Relaxed structures from a DFT study of Ag at the Σ3 (112)[1-10] symmetric tilt grain boundary in fcc Cu

They can include metastable forms and reference structures, such as a clean host or a free molecule. Learned potentials proposed many of the starting structures, and made any amorphous part.

A periodic cell (AgCu231), relaxed in r2SCAN with the first 20 atoms held:
232
Lattice="5.0567 6.1932 0 -5.0567 6.1932 0 0 0 42.5377" pbc="T T T"
Cu 0 0.061 0.922
Cu -1.264 4.151 0.874
Cu 1.264 4.15 0.874
Cu -2.528 6.254 0.922
Cu 0 6.254 0.922
Cu 2.528 6.254 0.922
Cu -1.264 10.344 0.874
Cu 1.264 10.344 0.874
Cu -2.529 3.63 40.982
Cu 0 3.63 40.982
Cu 2.529 3.63 40.982
Cu 0 9.823 40.982
Cu -3.793 5.758 41.424
Cu -1.264 5.758 41.424
Cu 1.264 5.758 41.424
Cu 3.793 5.758 41.424
Cu -1.264 1.926 42.401
Cu 1.264 1.926 42.401
Cu -1.264 8.119 42.401
Cu 1.264 8.119 42.401
Cu 0.001 2.334 2.022
Cu -2.527 8.528 2.022
Cu 0.001 8.528 2.022
Cu 2.53 8.528 2.022
Cu -3.791 6.596 2.96
Cu -1.262 6.596 2.96
Cu 1.266 6.596 2.96
Cu 3.794 6.596 2.959
Cu -2.525 4.512 3.22
Cu 0.003 4.512 3.221
Cu 2.532 4.512 3.22
Cu 0.003 10.705 3.22
Cu -1.261 2.563 4.203
Cu 1.267 2.563 4.203
Cu -1.261 8.756 4.203
Cu 1.267 8.756 4.203
Cu 0.002 0.525 5.029
Cu -2.526 6.718 5.029
Cu 0.002 6.718 5.029
Cu 2.53 6.718 5.029
Cu -3.791 4.654 5.538
Cu -1.263 4.654 5.537
Cu 1.266 4.654 5.538
Cu 3.794 4.654 5.538
Cu 0.001 2.628 6.387
Cu -2.527 8.821 6.387
Cu 0.001 8.821 6.387
Cu 2.53 8.821 6.387
Cu -3.793 6.755 7.151
Cu -1.264 6.755 7.151
Cu 1.264 6.755 7.151
Cu 3.792 6.755 7.151
Cu -2.53 4.697 7.785
Cu -0.002 4.697 7.785
Cu 2.527 4.697 7.785
Cu -0.002 10.89 7.785
Cu -1.266 2.649 8.571
Cu 1.263 2.649 8.571
Cu -1.266 8.842 8.571
Cu 1.263 8.842 8.571
Cu -0.003 0.585 9.309
Cu -2.531 6.779 9.309
Cu -0.003 6.779 9.309
Cu 2.526 6.779 9.309
Cu -3.797 4.721 9.996
Cu -1.268 4.721 9.996
Cu 1.26 4.721 9.996
Cu 3.789 4.721 9.996
Cu -0.004 2.667 10.756
Cu -2.532 8.86 10.756
Cu -0.003 8.86 10.756
Cu 2.525 8.86 10.756
Cu -3.798 6.8 11.484
Cu -1.269 6.8 11.484
Cu 1.26 6.8 11.485
Cu 3.788 6.8 11.485
Cu -2.534 4.74 12.188
Cu -0.006 4.741 12.189
Cu 2.523 4.74 12.189
Cu -0.006 10.934 12.189
Cu -1.27 2.684 12.948
Cu 1.258 2.684 12.947
Cu -1.269 8.877 12.947
Cu 1.258 8.877 12.948
Cu -0.007 0.626 13.664
Cu -2.535 6.819 13.662
Cu -0.007 6.819 13.664
Cu 2.522 6.819 13.666
Cu -3.799 4.758 14.373
Cu -1.273 4.758 14.373
Cu 1.256 4.758 14.372
Cu 3.786 4.758 14.372
Cu -2.536 8.896 15.147
Cu -0.009 2.701 15.15
Cu -0.007 8.894 15.151
Cu 2.52 8.895 15.152
Cu -3.799 6.84 15.838
Cu -1.276 6.84 15.838
Cu 1.255 6.841 15.842
Cu 3.784 6.841 15.842
Cu -2.538 4.775 16.548
Cu -0.011 4.774 16.544
Cu 2.519 4.777 16.542
Cu -0.008 10.967 16.544
Cu -1.275 2.721 17.378
Cu 1.256 2.723 17.369
Cu -1.276 8.916 17.369
Cu 1.255 8.915 17.378
Cu 0.001 0.673 17.996
Cu -2.539 6.869 18.008
Cu -0.022 6.866 17.996
Cu 2.518 6.867 18.007
Cu -3.803 4.797 18.707
Cu -1.275 4.797 18.707
Cu 1.256 4.792 18.7
Cu 3.779 4.792 18.7
Cu -0.011 2.779 19.66
Cu -2.539 8.972 19.669
Cu -0.011 8.972 19.66
Cu 2.517 8.963 19.687
Cu -3.791 6.843 20.144
Cu -1.286 6.843 20.144
Cu 1.209 6.832 20.1
Cu 3.827 6.832 20.1
Cu -1.287 4.527 21.096
Cu 1.216 4.454 21.089
Cu -1.237 10.647 21.089
Cu 1.266 10.72 21.096
Cu -1.222 2.323 22.015
Cu 1.194 8.515 22.016
Cu 1.268 2.255 22.082
Cu -1.296 8.449 22.081
Cu 0.033 0.157 22.24
Cu -2.54 6.342 22.245
Cu -0.057 6.352 22.24
Ag 2.517 6.363 22.242
Cu -2.543 4.028 23.276
Cu 2.514 4.001 23.323
Cu -0.006 4.058 23.281
Cu -0.022 10.251 23.281
Cu -3.802 5.931 24.297
Cu -1.284 5.932 24.297
Cu -0.016 1.846 24.403
Cu 1.216 5.929 24.354
Cu 3.811 5.928 24.355
Cu -0.019 8.039 24.403
Cu -2.545 8.015 24.458
Cu 2.511 8.034 24.469
Cu -1.278 3.742 25.473
Cu 1.243 3.732 25.492
Cu -1.277 9.925 25.493
Cu 1.245 9.935 25.473
Cu -0.031 5.743 26.376
Cu 2.512 5.744 26.373
Cu -2.544 5.75 26.355
Cu -0.001 11.937 26.376
Cu -1.275 1.628 26.78
Cu 1.249 1.629 26.794
Cu -1.281 7.822 26.794
Cu 1.244 7.821 26.78
Cu -2.544 3.642 27.669
Cu -0.019 3.639 27.679
Cu 2.513 3.641 27.682
Cu -0.012 9.832 27.68
Cu -3.802 5.715 28.469
Cu -1.283 5.715 28.469
Cu 1.248 5.715 28.467
Cu 3.78 5.715 28.467
Cu -0.013 1.585 29.064
Cu -2.541 7.779 29.069
Cu -0.012 7.778 29.064
Cu 2.516 7.78 29.058
Cu -1.279 3.636 29.865
Cu 1.25 3.637 29.867
Cu -1.276 9.83 29.867
Cu 1.253 9.83 29.865
Cu -2.54 5.71 30.618
Cu -0.012 5.71 30.615
Cu 2.517 5.711 30.613
Cu -0.01 11.903 30.615
Cu -1.274 1.581 31.287
Cu 1.254 1.581 31.289
Cu -1.273 7.774 31.289
Cu 1.255 7.774 31.286
Cu -2.538 3.642 32.055
Cu -0.01 3.643 32.054
Cu 2.519 3.643 32.054
Cu -0.009 9.836 32.054
Cu -3.801 5.711 32.788
Cu -1.272 5.711 32.788
Cu 1.256 5.711 32.786
Cu 3.784 5.711 32.786
Cu -0.007 1.584 33.488
Cu -2.535 7.777 33.488
Cu -0.006 7.777 33.488
Cu 2.521 7.777 33.487
Cu -1.271 3.648 34.248
Cu 1.257 3.648 34.247
Cu -1.271 9.841 34.247
Cu 1.258 9.841 34.248
Cu -2.534 5.714 34.967
Cu -0.005 5.714 34.967
Cu 2.523 5.714 34.966
Cu -0.006 11.907 34.967
Cu -1.269 1.589 35.676
Cu 1.26 1.589 35.676
Cu -1.268 7.782 35.676
Cu 1.26 7.783 35.676
Cu -2.532 3.654 36.453
Cu -0.004 3.654 36.453
Cu 2.524 3.654 36.452
Cu -0.004 9.847 36.452
Cu -3.796 5.715 37.144
Cu -1.267 5.715 37.144
Cu 1.261 5.715 37.144
Cu 3.789 5.715 37.144
Cu -0.002 1.595 37.852
Cu -2.53 7.788 37.852
Cu -0.002 7.788 37.852
Cu 2.527 7.788 37.852
Cu -1.266 3.659 38.678
Cu 1.263 3.659 38.678
Cu -1.266 9.852 38.678
Cu 1.263 9.852 38.678
Cu -2.529 5.712 39.307
Cu -0.001 5.712 39.306
Cu 2.528 5.712 39.307
Cu -0.001 11.905 39.307
Cu -1.264 1.602 40.013
Cu 1.265 1.602 40.013
Cu -1.264 7.795 40.013
Cu 1.265 7.795 40.013

A periodic cell (Cu232), relaxed in r2SCAN with the first 20 atoms held:
232
Lattice="5.0567 6.1932 0 -5.0567 6.1932 0 0 0 42.5377" pbc="T T T"
Cu 0 0.061 0.922
Cu -1.264 4.151 0.874
Cu 1.264 4.15 0.874
Cu -2.528 6.254 0.922
Cu 0 6.254 0.922
Cu 2.528 6.254 0.922
Cu -1.264 10.344 0.874
Cu 1.264 10.344 0.874
Cu -2.529 3.63 40.982
Cu 0 3.63 40.982
Cu 2.529 3.63 40.982
Cu 0 9.823 40.982
Cu -3.793 5.758 41.424
Cu -1.264 5.758 41.424
Cu 1.264 5.758 41.424
Cu 3.793 5.758 41.424
Cu -1.264 1.926 42.401
Cu 1.264 1.926 42.401
Cu -1.264 8.119 42.401
Cu 1.264 8.119 42.401
Cu 0.002 2.33 2.026
Cu -2.527 8.523 2.026
Cu 0.002 8.523 2.026
Cu 2.53 8.523 2.026
Cu -3.791 6.581 2.959
Cu -1.262 6.581 2.959
Cu 1.266 6.581 2.959
Cu 3.795 6.581 2.959
Cu -2.525 4.496 3.24
Cu 0.004 4.496 3.24
Cu 2.532 4.496 3.24
Cu 0.003 10.689 3.24
Cu -1.261 2.535 4.213
Cu 1.267 2.535 4.214
Cu -1.261 8.728 4.213
Cu 1.267 8.728 4.213
Cu 0.002 0.485 5.034
Cu -2.526 6.679 5.034
Cu 0.002 6.679 5.034
Cu 2.53 6.679 5.034
Cu -1.263 4.615 5.561
Cu 1.266 4.614 5.561
Cu -1.262 10.808 5.561
Cu 1.266 10.808 5.561
Cu 0.001 2.58 6.402
Cu -2.527 8.774 6.402
Cu 0.001 8.773 6.402
Cu 2.53 8.774 6.402
Cu -3.792 6.703 7.162
Cu -1.264 6.703 7.162
Cu 1.264 6.703 7.162
Cu 3.793 6.703 7.162
Cu -2.53 4.643 7.808
Cu -0.001 4.643 7.807
Cu 2.527 4.643 7.808
Cu -0.001 10.836 7.808
Cu -1.265 2.59 8.589
Cu 1.263 2.59 8.589
Cu -1.265 8.783 8.589
Cu 1.263 8.783 8.589
Cu -0.002 0.523 9.327
Cu -2.531 6.716 9.327
Cu -0.002 6.716 9.327
Cu 2.526 6.717 9.327
Cu -3.796 4.656 10.02
Cu -1.268 4.656 10.02
Cu 1.261 4.656 10.02
Cu 3.789 4.656 10.02
Cu -0.004 2.597 10.778
Cu -2.532 8.791 10.778
Cu -0.003 8.791 10.779
Cu 2.525 8.791 10.778
Cu -3.797 6.728 11.507
Cu -1.269 6.728 11.507
Cu 1.26 6.728 11.507
Cu 3.788 6.728 11.508
Cu -2.534 4.665 12.216
Cu -0.005 4.665 12.215
Cu 2.523 4.665 12.215
Cu -0.005 10.858 12.216
Cu -1.27 2.605 12.974
Cu 1.258 2.605 12.974
Cu -1.27 8.798 12.974
Cu 1.258 8.799 12.974
Cu -0.007 0.544 13.691
Cu -2.535 6.737 13.691
Cu -0.007 6.737 13.691
Cu 2.522 6.737 13.691
Cu -3.8 4.673 14.403
Cu -1.272 4.673 14.402
Cu 1.256 4.673 14.402
Cu 3.785 4.673 14.402
Cu -0.008 2.612 15.181
Cu -2.537 8.806 15.18
Cu -0.008 8.806 15.18
Cu 2.52 8.806 15.181
Cu -3.802 6.749 15.872
Cu -1.273 6.749 15.871
Cu 1.255 6.749 15.871
Cu 3.783 6.749 15.871
Cu -2.538 4.68 16.578
Cu -0.01 4.68 16.578
Cu 2.518 4.68 16.578
Cu -0.01 10.873 16.578
Cu -1.275 2.622 17.408
Cu 1.253 2.623 17.409
Cu -1.275 8.816 17.408
Cu 1.254 8.816 17.409
Cu -0.012 0.572 18.035
Cu -2.539 6.766 18.036
Cu -0.011 6.765 18.035
Cu 2.517 6.765 18.036
Cu -3.804 4.688 18.739
Cu -1.277 4.688 18.74
Cu 1.252 4.689 18.74
Cu 3.781 4.688 18.739
Cu -0.014 2.668 19.713
Cu -2.541 8.862 19.712
Cu -0.013 8.862 19.713
Cu 2.515 8.861 19.713
Cu -3.805 6.731 20.156
Cu -1.276 6.73 20.157
Cu 1.252 6.73 20.157
Cu 3.78 6.729 20.157
Cu -1.278 4.377 21.131
Cu 1.25 4.378 21.131
Cu -1.278 10.571 21.13
Cu 1.251 10.571 21.13
Cu -1.281 2.145 22.119
Cu 1.247 2.145 22.119
Cu -1.281 8.339 22.119
Cu 1.247 8.339 22.118
Cu -0.014 0.042 22.204
Cu -2.543 6.236 22.204
Cu -0.015 6.236 22.204
Cu 2.514 6.236 22.204
Cu -2.545 3.954 23.289
Cu -0.017 3.954 23.289
Cu 2.512 3.954 23.289
Cu -0.017 10.148 23.289
Cu -3.809 5.885 24.238
Cu -1.281 5.885 24.238
Cu 1.247 5.885 24.238
Cu 3.776 5.885 24.238
Cu -0.018 1.78 24.486
Cu -2.546 7.973 24.486
Cu -0.018 7.973 24.486
Cu 2.51 7.973 24.485
Cu -1.282 3.73 25.476
Cu 1.246 3.73 25.476
Cu -1.282 9.924 25.476
Cu 1.246 9.924 25.476
Cu -2.545 5.775 26.307
Cu -0.017 5.775 26.307
Cu 2.512 5.775 26.307
Cu -0.016 11.968 26.307
Cu -1.28 1.649 26.815
Cu 1.248 1.649 26.815
Cu -1.28 7.842 26.816
Cu 1.248 7.842 26.816
Cu -2.544 3.68 27.665
Cu -0.016 3.68 27.665
Cu 2.513 3.68 27.665
Cu -0.016 9.873 27.666
Cu -3.807 5.753 28.431
Cu -1.278 5.753 28.431
Cu 1.25 5.753 28.431
Cu 3.778 5.753 28.431
Cu -0.013 1.621 29.069
Cu -2.541 7.815 29.069
Cu -0.013 7.815 29.069
Cu 2.516 7.814 29.069
Cu -1.277 3.676 29.853
Cu 1.251 3.676 29.853
Cu -1.277 9.869 29.853
Cu 1.252 9.868 29.853
Cu -2.54 5.744 30.594
Cu -0.011 5.744 30.594
Cu 2.517 5.744 30.593
Cu -0.011 11.937 30.593
Cu -1.274 1.613 31.284
Cu 1.254 1.613 31.284
Cu -1.274 7.806 31.285
Cu 1.254 7.806 31.285
Cu -2.538 3.674 32.043
Cu -0.01 3.674 32.043
Cu 2.519 3.673 32.043
Cu -0.01 9.867 32.043
Cu -3.801 5.738 32.773
Cu -1.273 5.738 32.774
Cu 1.256 5.738 32.774
Cu 3.784 5.738 32.773
Cu -0.007 1.609 33.482
Cu -2.536 7.803 33.482
Cu -0.007 7.803 33.482
Cu 2.521 7.803 33.482
Cu -1.271 3.671 34.239
Cu 1.257 3.671 34.239
Cu -1.271 9.865 34.239
Cu 1.257 9.865 34.239
Cu -2.534 5.735 34.958
Cu -0.006 5.735 34.958
Cu 2.523 5.735 34.958
Cu -0.006 11.928 34.958
Cu -1.269 1.608 35.671
Cu 1.259 1.608 35.67
Cu -1.269 7.801 35.67
Cu 1.259 7.801 35.67
Cu -2.532 3.67 36.446
Cu -0.004 3.67 36.446
Cu 2.524 3.67 36.446
Cu -0.004 9.863 36.446
Cu -3.796 5.729 37.139
Cu -1.267 5.729 37.139
Cu 1.261 5.729 37.139
Cu 3.79 5.729 37.139
Cu -0.002 1.607 37.848
Cu -2.53 7.8 37.848
Cu -0.002 7.8 37.847
Cu 2.526 7.8 37.848
Cu -1.266 3.667 38.675
Cu 1.263 3.667 38.675
Cu -1.265 9.861 38.675
Cu 1.263 9.861 38.675
Cu -2.529 5.72 39.304
Cu -0.001 5.72 39.303
Cu 2.528 5.72 39.304
Cu -0.001 11.913 39.304
Cu -1.264 1.606 40.011
Cu 1.265 1.606 40.011
Cu -1.264 7.799 40.01
Cu 1.265 7.8 40.01

A slab (AgCu231), relaxed in r2SCAN with the first 20 atoms held:
232
Lattice="5.0567 6.1932 0 -5.0567 6.1932 0 0 0 54.39" pbc="T T F"
Cu -2.526 3.67 26.237
Cu 0.003 3.67 26.237
Cu 2.531 3.67 26.237
Cu 0.003 9.863 26.237
Cu -3.79 5.796 26.675
Cu -1.262 5.796 26.675
Cu 1.267 5.796 26.675
Cu 3.795 5.796 26.675
Cu -1.262 1.969 27.656
Cu 1.267 1.969 27.656
Cu -1.262 8.162 27.656
Cu 1.267 8.162 27.656
Cu 0.003 0.103 28.703
Cu -1.262 4.193 28.675
Cu 1.267 4.193 28.675
Cu -2.526 6.297 28.703
Cu 0.003 6.297 28.703
Cu 2.531 6.297 28.703
Cu -1.262 10.386 28.675
Cu 1.267 10.386 28.675
Cu -1.277 3.773 6.472
Cu 1.251 3.773 6.471
Cu -1.277 9.966 6.472
Cu 1.251 9.966 6.472
Cu -2.541 5.8 7.1
Cu -0.013 5.8 7.1
Cu 2.515 5.8 7.1
Cu -0.013 11.993 7.1
Cu -1.278 1.65 7.755
Cu 1.25 1.65 7.755
Cu -1.278 7.843 7.755
Cu 1.25 7.843 7.755
Cu -2.542 3.701 8.555
Cu -0.014 3.701 8.555
Cu 2.515 3.701 8.555
Cu -0.014 9.895 8.555
Cu -3.806 5.801 9.267
Cu -1.278 5.801 9.267
Cu 1.251 5.801 9.267
Cu 3.779 5.801 9.267
Cu -0.012 1.665 9.986
Cu -2.541 7.858 9.986
Cu -0.012 7.858 9.986
Cu 2.516 7.858 9.986
Cu -1.276 3.734 10.725
Cu 1.253 3.734 10.725
Cu -1.276 9.927 10.725
Cu 1.253 9.927 10.725
Cu -2.539 5.798 11.454
Cu -0.01 5.798 11.454
Cu 2.518 5.798 11.454
Cu -0.01 11.991 11.454
Cu -1.274 1.668 12.179
Cu 1.254 1.668 12.179
Cu -1.274 7.861 12.179
Cu 1.254 7.861 12.179
Cu -2.538 3.731 12.913
Cu -0.01 3.731 12.913
Cu 2.519 3.731 12.913
Cu -0.01 9.925 12.913
Cu -3.801 5.796 13.645
Cu -1.273 5.796 13.645
Cu 1.255 5.796 13.645
Cu 3.784 5.796 13.645
Cu -0.008 1.665 14.372
Cu -2.536 7.859 14.372
Cu -0.008 7.859 14.372
Cu 2.521 7.859 14.372
Cu -1.271 3.728 15.102
Cu 1.258 3.728 15.102
Cu -1.271 9.922 15.102
Cu 1.258 9.922 15.102
Cu -2.534 5.791 15.833
Cu -0.006 5.791 15.833
Cu 2.523 5.791 15.833
Cu -0.006 11.985 15.833
Cu -1.27 1.662 16.56
Cu 1.259 1.662 16.56
Cu -1.27 7.855 16.56
Cu 1.259 7.855 16.56
Cu -2.533 3.725 17.296
Cu -0.005 3.725 17.296
Cu 2.523 3.725 17.296
Cu -0.005 9.918 17.296
Cu -3.796 5.787 18.023
Cu -1.268 5.787 18.023
Cu 1.26 5.787 18.023
Cu 3.789 5.787 18.023
Cu -0.003 1.659 18.746
Cu -2.531 7.852 18.746
Cu -0.003 7.852 18.746
Cu 2.526 7.852 18.746
Cu -1.266 3.721 19.495
Cu 1.262 3.721 19.495
Cu -1.266 9.915 19.495
Cu 1.262 9.915 19.495
Cu -2.53 5.782 20.211
Cu -0.002 5.782 20.211
Cu 2.527 5.782 20.211
Cu -0.002 11.976 20.211
Cu -1.265 1.655 20.929
Cu 1.263 1.655 20.929
Cu -1.265 7.848 20.929
Cu 1.263 7.848 20.929
Cu -2.529 3.716 21.702
Cu 0 3.716 21.702
Cu 2.528 3.716 21.702
Cu 0 9.91 21.702
Cu -3.792 5.774 22.392
Cu -1.264 5.774 22.392
Cu 1.265 5.774 22.392
Cu 3.793 5.774 22.392
Cu 0.001 1.652 23.104
Cu -2.527 7.845 23.104
Cu 0.001 7.845 23.104
Cu 2.53 7.845 23.104
Cu -1.262 3.711 23.931
Cu 1.266 3.711 23.931
Cu -1.262 9.904 23.931
Cu 1.266 9.904 23.931
Cu -2.526 5.763 24.555
Cu 0.002 5.763 24.555
Cu 2.531 5.763 24.555
Cu 0.003 11.956 24.555
Cu -1.26 1.648 25.266
Cu 1.268 1.648 25.266
Cu -1.26 7.841 25.266
Cu 1.268 7.841 25.266
Cu 0.004 2.363 29.819
Cu -2.525 8.556 29.82
Cu 0.004 8.556 29.819
Cu 2.532 8.556 29.82
Cu -3.789 6.605 30.742
Cu -1.26 6.605 30.742
Cu 1.268 6.605 30.742
Cu 3.797 6.605 30.742
Cu -2.523 4.521 31.042
Cu 0.005 4.521 31.042
Cu 2.534 4.521 31.042
Cu 0.005 10.714 31.042
Cu -1.259 2.551 32.006
Cu 1.269 2.551 32.006
Cu -1.259 8.745 32.006
Cu 1.269 8.745 32.006
Cu 0.004 0.495 32.82
Cu -2.525 6.689 32.82
Cu 0.004 6.689 32.82
Cu 2.532 6.689 32.82
Cu -1.261 4.625 33.36
Cu 1.267 4.625 33.36
Cu -1.261 10.819 33.36
Cu 1.267 10.819 33.36
Cu 0.003 2.588 34.194
Cu -2.526 8.781 34.194
Cu 0.003 8.781 34.194
Cu 2.531 8.781 34.194
Cu -3.791 6.71 34.951
Cu -1.262 6.71 34.951
Cu 1.266 6.71 34.951
Cu 3.794 6.71 34.951
Cu -2.528 4.649 35.604
Cu 0 4.649 35.604
Cu 2.529 4.649 35.604
Cu 0.001 10.842 35.604
Cu -1.264 2.594 36.381
Cu 1.264 2.594 36.38
Cu -1.264 8.787 36.38
Cu 1.264 8.787 36.38
Cu -0.001 0.526 37.118
Cu -2.529 6.719 37.118
Cu -0.002 6.719 37.118
Cu 2.527 6.719 37.118
Cu -3.795 4.658 37.817
Cu -1.267 4.658 37.818
Cu 1.261 4.658 37.817
Cu 3.79 4.658 37.816
Cu -0.002 2.598 38.566
Cu -2.53 8.791 38.565
Cu -0.003 8.791 38.565
Cu 2.526 8.791 38.566
Cu -3.795 6.726 39.3
Cu -1.267 6.726 39.301
Cu 1.26 6.726 39.3
Cu 3.789 6.726 39.299
Cu -2.533 4.664 40.018
Cu -0.005 4.664 40.018
Cu 2.524 4.664 40.015
Cu -0.005 10.857 40.015
Cu -1.27 2.603 40.752
Cu 1.26 2.603 40.751
Cu -1.27 8.796 40.751
Cu 1.257 8.796 40.751
Cu -0.004 0.537 41.482
Cu -2.533 6.73 41.489
Cu -0.008 6.73 41.489
Cu 2.52 6.73 41.482
Cu -3.8 4.668 42.213
Cu -1.271 4.669 42.216
Cu 1.259 4.668 42.213
Cu 3.786 4.667 42.21
Cu -0.004 2.606 42.937
Cu -2.533 8.799 42.943
Cu -0.009 8.799 42.942
Cu 2.518 8.799 42.937
Cu -3.797 6.735 43.675
Cu -1.272 6.736 43.686
Cu 1.253 6.735 43.675
Cu 3.784 6.732 43.661
Cu -2.542 4.669 44.406
Cu -0.005 4.669 44.406
Cu 2.522 4.664 44.407
Cu -0.012 10.857 44.407
Cu -1.274 2.602 45.11
Cu 1.257 2.61 45.127
Cu -1.274 8.8 45.137
Cu 1.252 8.803 45.127
Cu -0.013 0.51 45.828
Cu 2.521 6.703 45.828
Cu -2.537 6.705 45.868
Cu -0.012 6.705 45.868
Cu -1.275 4.623 46.593
Cu 1.256 4.656 46.642
Cu 3.782 4.651 46.644
Cu 1.252 10.849 46.642
Cu -0.014 2.617 47.288
Cu -2.549 8.803 47.298
Cu 0.001 8.802 47.298
Cu 2.523 8.81 47.288
Cu -3.874 6.777 47.933
Cu 1.326 6.777 47.933
Cu 3.783 6.783 47.918
Ag -1.274 6.665 48.226
